Relaxed structures from a DFT study of Se on Si's site in SiGe (F-43m)

They can include metastable forms and reference structures, such as a clean host or a free molecule. Learned potentials proposed many of the starting structures, and made any amorphous part.

A periodic cell (Ge256SeSi255, charge +1, net moment 1 μB), relaxed in r2SCAN:
512
Lattice="0 0 22.1869 -22.1869 0 0 0 -22.1869 0" pbc="T T T"
Ge -19.413 -22.185 -0.001
Ge -16.639 -19.415 -0.001
Ge -11.092 -19.415 -0.001
Ge -5.548 -19.414 0
Ge -0.001 -19.415 -0.001
Ge -19.412 -16.647 -0.002
Ge -13.861 -16.646 -0.002
Ge -8.321 -16.641 0
Ge -2.776 -16.645 -0.001
Ge -11.092 -13.868 -0.001
Ge -5.552 -13.869 -0.001
Ge -0.001 -13.883 -0.001
Ge -8.322 -11.094 -0.001
Ge -2.79 -11.094 -0.001
Ge -16.622 -8.319 -0.002
Ge -11.091 -8.319 -0.001
Ge -5.553 -8.318 -0.002
Ge -19.413 -5.528 -0.002
Ge -13.862 -5.543 -0.001
Ge -8.321 -5.545 -0.001
Ge -16.637 -2.768 -0.001
Ge -11.092 -2.771 0
Ge -5.553 -2.767 -0.002
Ge -0.002 -2.766 -0.002
Ge -13.865 0.002 0
Ge -8.322 0.002 0
Ge -2.775 0.002 -0.001
Si -20.801 -20.8 1.386
Si -15.252 -20.8 1.386
Si -9.707 -20.8 1.386
Si -4.162 -20.8 1.386
Si -18.026 -18.031 1.387
Si -12.477 -18.03 1.387
Si -6.937 -18.03 1.386
Si -1.389 -18.03 1.385
Si -20.8 -15.265 1.387
Si -15.243 -15.264 1.39
Si -9.707 -15.255 1.386
Si -4.17 -15.263 1.383
Si -17.999 -12.508 1.409
Si -12.477 -12.482 1.387
Si -6.937 -12.482 1.385
Si -1.412 -12.506 1.365
Se -20.798 -9.705 1.389
Si -15.241 -9.707 1.386
Si -9.707 -9.707 1.386
Si -4.172 -9.707 1.387
Si -18.002 -6.908 1.362
Si -12.476 -6.931 1.385
Si -6.937 -6.932 1.387
Si -1.414 -6.905 1.409
Si -15.245 -4.151 1.382
Si -9.707 -4.158 1.386
Si -20.801 -4.147 1.386
Si -4.171 -4.15 1.39
Si -18.025 -1.383 1.385
Si -12.478 -1.384 1.386
Si -6.937 -1.383 1.387
Si -1.389 -1.383 1.387
Ge -19.413 -19.415 2.774
Ge -13.865 -19.414 2.774
Ge -8.322 -19.415 2.774
Ge -2.775 -19.415 2.774
Ge -16.637 -16.645 2.774
Ge -11.092 -16.641 2.774
Ge -5.552 -16.645 2.775
Ge -0.002 -16.647 2.775
Ge -19.412 -13.883 2.775
Ge -13.862 -13.87 2.773
Ge -8.321 -13.868 2.774
Ge -2.787 -13.88 2.78
Ge -16.622 -11.095 2.774
Ge -11.091 -11.094 2.774
Ge -5.553 -11.095 2.775
Ge -13.86 -8.318 2.775
Ge -8.322 -8.319 2.774
Ge -2.79 -8.318 2.775
Ge -16.628 -5.534 2.779
Ge -11.092 -5.545 2.774
Ge -5.552 -5.543 2.774
Ge -0.002 -5.529 2.774
Ge -19.412 -2.766 2.775
Ge -13.862 -2.768 2.775
Ge -8.321 -2.772 2.774
Ge -2.777 -2.768 2.774
Ge -16.639 0.002 2.774
Ge -11.092 0.002 2.774
Ge -5.548 0.001 2.774
Ge -0.001 0.002 2.774
Ge -0.118 -11.211 2.896
Ge -19.298 -8.205 2.888
Si -18.026 -20.8 4.161
Si -12.48 -20.8 4.16
Si -6.935 -20.8 4.16
Si -1.388 -20.8 4.161
Si -20.8 -18.031 4.161
Si -15.251 -18.03 4.162
Si -9.707 -18.028 4.16
Si -4.162 -18.029 4.16
Si -18.021 -15.262 4.166
Si -12.478 -15.256 4.162
Si -6.936 -15.255 4.16
Si -1.388 -15.259 4.16
Si -20.778 -12.508 4.188
Si -15.245 -12.487 4.166
Si -9.707 -12.481 4.161
Si -4.166 -12.481 4.16
Si -18.002 -9.731 4.185
Si -12.476 -9.708 4.162
Si -6.937 -9.706 4.162
Si -1.414 -9.684 4.188
Si -20.825 -6.908 4.185
Si -15.248 -6.933 4.16
Si -9.707 -6.932 4.161
Si -4.169 -6.927 4.166
Si -18.027 -4.155 4.16
Si -12.479 -4.159 4.16
Si -6.936 -4.158 4.162
Si -1.393 -4.151 4.166
Si -20.802 -1.383 4.162
Si -15.253 -1.385 4.16
Si -9.707 -1.386 4.161
Si -4.163 -1.384 4.162
Ge -16.639 -19.415 5.548
Ge -11.093 -19.414 5.547
Ge -5.548 -19.414 5.548
Ge -0.001 -19.415 5.548
Ge -19.413 -16.645 5.55
Ge -13.866 -16.641 5.548
Ge -8.321 -16.641 5.548
Ge -2.776 -16.643 5.549
Ge -16.638 -13.869 5.549
Ge -11.092 -13.868 5.548
Ge -5.55 -13.869 5.549
Ge -13.862 -11.094 5.55
Ge -8.321 -11.094 5.548
Ge -11.092 -8.319 5.548
Ge -5.552 -8.319 5.55
Ge -13.864 -5.544 5.549
Ge -8.322 -5.545 5.548
Ge -2.776 -5.544 5.549
Ge -16.638 -2.77 5.549
Ge -11.093 -2.772 5.548
Ge -5.548 -2.772 5.548
Ge -0.001 -2.768 5.55
Ge -19.413 0.002 5.548
Ge -13.866 0.001 5.548
Ge -8.321 0.001 5.548
Ge -2.775 0.002 5.548
Ge -0.006 -13.881 5.561
Ge -19.413 -11.095 5.565
Ge -2.788 -11.099 5.561
Ge -16.628 -8.314 5.559
Ge -0.002 -8.319 5.565
Ge -19.408 -5.534 5.559
Si -20.801 -20.8 6.935
Si -15.253 -20.801 6.934
Si -9.707 -20.8 6.934
Si -4.162 -20.8 6.934
Si -18.025 -18.03 6.936
Si -12.48 -18.028 6.934
Si -6.934 -18.027 6.934
Si -1.387 -18.029 6.935
Si -20.797 -15.264 6.943
Si -15.251 -15.256 6.936
Si -9.707 -15.255 6.934
Si -4.161 -15.254 6.934
Si -18.021 -12.487 6.942
Si -12.478 -12.482 6.936
Si -6.936 -12.48 6.935
Si -1.388 -12.481 6.939
Si -20.8 -9.707 6.946
Si -15.245 -9.711 6.942
Si -9.707 -9.707 6.935
Si -4.171 -9.703 6.944
Si -18.027 -6.933 6.939
Si -12.479 -6.933 6.934
Si -6.936 -6.931 6.936
Si -1.393 -6.927 6.942
Si -20.805 -4.151 6.942
Si -15.253 -4.159 6.934
Si -9.708 -4.159 6.934
Si -4.163 -4.157 6.936
Si -18.027 -1.385 6.934
Si -12.48 -1.386 6.934
Si -6.935 -1.386 6.934
Si -1.389 -1.384 6.936
Ge -19.414 -19.414 8.322
Ge -13.866 -19.414 8.321
Ge -8.321 -19.413 8.321
Ge -2.775 -19.414 8.321
Ge -16.639 -16.641 8.322
Ge -11.093 -16.641 8.321
Ge -5.548 -16.641 8.321
Ge -0.002 -16.646 8.326
Ge -19.414 -13.87 8.325
Ge -13.866 -13.868 8.321
Ge -8.321 -13.868 8.321
Ge -2.776 -13.869 8.323
Ge -16.637 -11.094 8.325
Ge -11.092 -11.093 8.322
Ge -5.553 -11.095 8.326
Ge -0.002 -11.095 8.327
Ge -19.412 -8.318 8.327
Ge -13.862 -8.318 8.325
Ge -8.321 -8.319 8.322
Ge -2.777 -8.32 8.325
Ge -16.638 -5.544 8.323
Ge -11.093 -5.545 8.321
Ge -5.548 -5.545 8.322
Ge -0.001 -5.544 8.325
Ge -19.412 -2.768 8.325
Ge -13.866 -2.772 8.321
Ge -8.321 -2.772 8.321
Ge -2.775 -2.772 8.322
Ge -16.639 0.001 8.321
Ge -11.094 0.001 8.321
Ge -5.548 0.001 8.321
Ge -0.001 0.002 8.322
Si -18.027 -20.8 9.707
Si -12.48 -20.8 9.707
Si -6.935 -20.8 9.707
Si -1.388 -20.8 9.707
Si -20.8 -18.03 9.71
Si -15.253 -18.028 9.707
Si -9.707 -18.027 9.707
Si -4.161 -18.027 9.707
Si -18.025 -15.256 9.709
Si -12.48 -15.255 9.707
Si -6.934 -15.254 9.707
Si -1.388 -15.255 9.708
Si -20.8 -12.482 9.71
Si -15.251 -12.482 9.709
Si -9.707 -12.481 9.708
Si -4.162 -12.48 9.708
Si -18.025 -9.708 9.71
Si -12.478 -9.707 9.709
Si -6.937 -9.706 9.71
Si -1.389 -9.706 9.71
Si -20.802 -6.932 9.71
Si -15.252 -6.933 9.708
Si -9.707 -6.933 9.707
Si -4.163 -6.931 9.709
Si -18.027 -4.159 9.708
Si -12.48 -4.159 9.707
Si -6.935 -4.159 9.707
Si -1.389 -4.157 9.709
Si -20.802 -1.384 9.709
Si -15.253 -1.386 9.707
Si -9.708 -1.386 9.707
Si -4.162 -1.386 9.707
Ge -16.64 -19.414 11.094
Ge -11.094 -19.414 11.094
Ge -5.548 -19.413 11.094
Ge -0.001 -19.415 11.095
Ge -19.414 -16.641 11.095
Ge -13.866 -16.641 11.094
Ge -8.321 -16.641 11.094
Ge -2.775 -16.641 11.094
Ge -16.639 -13.868 11.095
Ge -11.093 -13.867 11.094
Ge -5.548 -13.868 11.094
Ge -0.001 -13.868 11.095
Ge -19.413 -11.094 11.095
Ge -13.865 -11.093 11.095
Ge -8.322 -11.094 11.095
Ge -2.775 -11.094 11.095
Ge -16.639 -8.319 11.095
Ge -11.092 -8.319 11.095
Ge -5.548 -8.319 11.095
Ge -0.001 -8.319 11.095
Ge -19.413 -5.545 11.095
Ge -13.866 -5.545 11.094
Ge -8.321 -5.545 11.094
Ge -2.775 -5.545 11.095
Ge -16.639 -2.772 11.094
Ge -11.094 -2.772 11.094
Ge -5.548 -2.772 11.094
Ge -0.001 -2.771 11.095
Ge -19.413 0.002 11.095
Ge -13.867 0.001 11.094
Ge -8.321 0.001 11.094
Ge -2.775 0.001 11.094
Si -20.801 -20.8 12.48
Si -15.253 -20.8 12.48
Si -9.708 -20.8 12.48
Si -4.161 -20.8 12.48
Si -18.027 -18.028 12.48
Si -12.48 -18.027 12.48
Si -6.935 -18.027 12.48
Si -1.388 -18.028 12.48
Si -20.801 -15.255 12.48
Si -15.253 -15.255 12.48
Si -9.707 -15.254 12.48
Si -4.162 -15.255 12.479
Si -18.026 -12.481 12.48
Si -12.479 -12.481 12.48
Si -6.935 -12.481 12.48
Si -1.388 -12.481 12.48
Si -20.801 -9.707 12.48
Si -15.252 -9.707 12.48
Si -9.707 -9.707 12.48
Si -4.162 -9.707 12.48
Si -18.026 -6.932 12.48
Si -12.48 -6.933 12.48
Si -6.935 -6.933 12.48
Si -1.388 -6.932 12.48
Si -20.801 -4.158 12.48
Si -15.253 -4.159 12.479
Si -9.707 -4.159 12.48
Si -4.162 -4.159 12.48
Si -18.027 -1.386 12.48
Si -12.48 -1.386 12.48
Si -6.935 -1.386 12.48
Si -1.388 -1.385 12.48
Ge -19.413 -19.415 13.865
Ge -13.867 -19.414 13.867
Ge -8.321 -19.414 13.866
Ge -2.775 -19.414 13.866
Ge -16.639 -16.641 13.866
Ge -11.094 -16.641 13.866
Ge -5.548 -16.641 13.866
Ge -0.001 -16.641 13.866
Ge -19.413 -13.868 13.865
Ge -13.866 -13.868 13.866
Ge -8.321 -13.867 13.866
Ge -2.775 -13.868 13.865
Ge -16.639 -11.094 13.865
Ge -11.092 -11.094 13.865
Ge -5.548 -11.093 13.866
Ge -0.001 -11.094 13.865
Ge -19.413 -8.319 13.865
Ge -13.865 -8.319 13.866
Ge -8.322 -8.319 13.865
Ge -2.775 -8.319 13.865
Ge -16.639 -5.545 13.865
Ge -11.093 -5.546 13.866
Ge -5.548 -5.545 13.866
Ge -0.001 -5.545 13.866
Ge -19.413 -2.771 13.866
Ge -13.866 -2.772 13.866
Ge -8.321 -2.772 13.867
Ge -2.775 -2.772 13.866
Ge -16.64 0.001 13.866
Ge -11.094 0.001 13.866
Ge -5.548 0.001 13.866
Ge -0.001 0.002 13.865
Si -20.802 -12.482 15.25
Si -18.025 -9.706 15.25
Si -12.477 -9.706 15.25
Si -1.389 -9.708 15.25
Si -20.8 -6.931 15.25
Si -20.8 -1.383 15.25
Si -18.027 -20.8 15.252
Si -12.48 -20.8 15.253
Si -6.935 -20.8 15.253
Si -1.388 -20.8 15.252
Si -20.802 -18.03 15.25
Si -15.253 -18.027 15.253
Si -9.708 -18.027 15.253
Si -4.162 -18.028 15.252
Si -18.027 -15.255 15.251
Si -12.48 -15.254 15.253
Si -6.935 -15.255 15.252
Si -1.389 -15.256 15.251
Si -15.252 -12.48 15.251
Si -9.707 -12.481 15.252
Si -4.163 -12.482 15.251
Si -6.937 -9.707 15.25
Si -15.251 -6.931 15.25
Si -9.707 -6.933 15.252
Si -4.162 -6.933 15.251
Si -18.025 -4.157 15.25
Si -12.48 -4.159 15.252
Si -6.934 -4.159 15.253
Si -1.387 -4.158 15.251
Si -15.253 -1.386 15.252
Si -9.707 -1.386 15.253
Si -4.161 -1.386 15.253
Ge -16.639 -19.414 16.639
Ge -11.094 -19.414 16.639
Ge -5.548 -19.414 16.639
Ge -0.001 -19.414 16.639
Ge -19.412 -16.645 16.635
Ge -13.866 -16.641 16.639
Ge -8.321 -16.641 16.639
Ge -2.775 -16.641 16.639
Ge -16.638 -13.869 16.637
Ge -11.093 -13.868 16.639
Ge -5.548 -13.868 16.639
Ge -0.001 -13.869 16.635
Ge -19.412 -11.095 16.633
Ge -13.861 -11.095 16.634
Ge -8.321 -11.093 16.639
Ge -2.776 -11.093 16.635
Ge -16.637 -8.319 16.635
Ge -11.092 -8.319 16.638
Ge -5.552 -8.318 16.635
Ge -0.002 -8.318 16.634
Ge -19.413 -5.543 16.635
Ge -13.866 -5.545 16.639
Ge -8.321 -5.545 16.639
Ge -2.776 -5.544 16.637
Ge -16.639 -2.772 16.639
Ge -11.094 -2.772 16.639
Ge -5.548 -2.772 16.639
Ge -0.002 -2.767 16.634
Ge -19.414 0.002 16.638
Ge -13.866 0.001 16.639
Ge -8.321 0.001 16.639
Ge -2.775 0.001 16.639
Si -20.801 -20.8 18.025
Si -15.253 -20.8 18.025
Si -9.707 -20.8 18.026
Si -4.162 -20.801 18.025
Si -18.027 -18.029 18.025
Si -12.48 -18.027 18.026
Si -6.935 -18.028 18.025
Si -1.389 -18.029 18.024
Si -20.804 -15.263 18.017
Si -15.253 -15.254 18.026
Si -9.708 -15.255 18.025
Si -4.163 -15.256 18.024
Si -18.027 -12.48 18.021
Si -12.479 -12.48 18.025
Si -6.936 -12.482 18.024
Si -1.393 -12.486 18.019
Si -20.8 -9.706 18.015
Si -15.243 -9.703 18.016
Si -9.707 -9.707 18.025
Si -4.17 -9.71 18.017
Si -18.021 -6.927 18.018
Si -12.478 -6.931 18.024
Si -6.936 -6.933 18.025
Si -1.388 -6.933 18.021
Si -15.251 -4.157 18.024
Si -9.707 -4.159 18.025
Si -4.161 -4.159 18.026
Si -20.797 -4.149 18.016
Si -18.025 -1.384 18.024
Si -12.48 -1.386 18.025
Si -6.934 -1.386 18.026
Si -1.388 -1.385 18.025
Ge -19.413 -19.415 19.412
Ge -13.866 -19.414 19.412
Ge -8.321 -19.414 19.413
Ge -2.775 -19.415 19.412
Ge -16.638 -16.643 19.411
Ge -11.093 -16.641 19.412
Ge -5.548 -16.641 19.412
Ge -0.001 -16.645 19.411
Ge -19.407 -13.88 19.4
Ge -13.864 -13.869 19.411
Ge -8.322 -13.868 19.412
Ge -2.776 -13.869 19.411
Ge -16.626 -11.099 19.399
Ge -11.092 -11.094 19.412
Ge -5.552 -11.094 19.411
Ge -0.001 -11.094 19.397
Ge -19.412 -8.318 19.397
Ge -13.862 -8.319 19.41
Ge -8.322 -8.319 19.412
Ge -2.787 -8.313 19.4
Ge -16.638 -5.544 19.411
Ge -11.092 -5.545 19.412
Ge -5.55 -5.544 19.411
Ge -0.006 -5.532 19.399
Ge -19.414 -2.768 19.41
Ge -13.866 -2.772 19.413
Ge -8.321 -2.772 19.412
Ge -2.776 -2.77 19.411
Ge -16.639 0.002 19.412
Ge -11.093 0.001 19.413
Ge -5.548 0.001 19.412
Ge -0.001 0.002 19.412
Si -18.026 -20.8 20.799
Si -12.479 -20.8 20.799
Si -6.935 -20.8 20.799
Si -1.388 -20.8 20.799
Si -20.802 -18.03 20.798
Si -15.252 -18.029 20.8
Si -9.707 -18.028 20.799
Si -4.163 -18.03 20.798
Si -18.027 -15.259 20.799
Si -12.479 -15.255 20.8
Si -6.936 -15.256 20.798
Si -1.393 -15.261 20.794
Si -20.822 -12.506 20.774
Si -15.248 -12.481 20.799
Si -9.707 -12.481 20.799
Si -4.168 -12.486 20.794
Si -17.999 -9.684 20.772
Si -12.477 -9.706 20.798
Si -6.937 -9.708 20.798
Si -1.413 -9.728 20.774
Si -20.778 -6.905 20.772
Si -15.245 -6.927 20.794
Si -9.707 -6.932 20.799
Si -4.166 -6.933 20.8
Si -18.021 -4.151 20.794
Si -12.478 -4.157 20.798
Si -6.936 -4.158 20.8
Si -1.388 -4.155 20.799
Si -20.8 -1.383 20.798
Si -15.251 -1.384 20.798
Si -9.707 -1.385 20.799
Si -4.162 -1.385 20.8
Ge -19.291 -11.211 22.069
Ge -0.118 -8.197 22.069
Ge -16.626 -13.881 22.181
Ge -13.86 -11.095 22.185
Ge -2.788 -5.532 22.181
